Relaxed point defects in Co9Al3Ti4 (Pm-3m)

Each is one defect in a periodic cell, named by the atoms that it adds and removes. Nearby atoms may have rearranged, and its site needn't be the most stable one. Unless it was free, the lattice is the bulk crystal's, which may come from another functional.

One interstitial H atom (Al6Co18HTi8, net moment 17 μB), relaxed in r2SCAN with the lattice free:
33
Lattice="-5.8286 -5.8167 -0.0085 0 5.8082 -5.8082 0 -5.8253 -5.8253" pbc="T T T"
Co -5.826 -5.843 -11.618
Co -4.359 -4.422 -10.197
Co -1.455 -1.522 -10.203
Ti -5.826 -5.878 -8.796
Al -5.826 -2.994 -8.769
Ti -2.895 -2.98 -8.755
Al -2.903 -0.059 -8.749
Co -4.405 -7.298 -7.264
Co -4.399 -4.446 -7.267
Co -1.455 -4.428 -7.296
Co -4.278 -1.544 -7.319
Co -1.419 -1.481 -7.256
Co -1.425 1.371 -7.258
H -5.826 -1.219 -6.994
Ti -5.826 -8.829 -5.845
Co -5.826 -5.883 -5.849
Ti -2.876 -5.875 -5.841
Al -2.903 -2.974 -5.834
Ti -5.826 -2.941 -5.831
Ti -2.948 -0.058 -5.833
Al -2.921 2.842 -5.826
Co -4.399 -7.3 -4.413
Co -4.41 -4.454 -4.42
Co -1.465 -4.414 -4.38
Co -4.369 -1.513 -4.386
Co -1.425 -1.483 -4.404
Co -1.414 1.363 -4.412
Ti -5.826 -5.864 -2.908
Al -5.826 -2.962 -2.928
Ti -2.929 -2.971 -2.938
Al -2.921 -0.051 -2.932
Co -4.369 -4.42 -1.48
Co -1.546 -1.536 -1.502
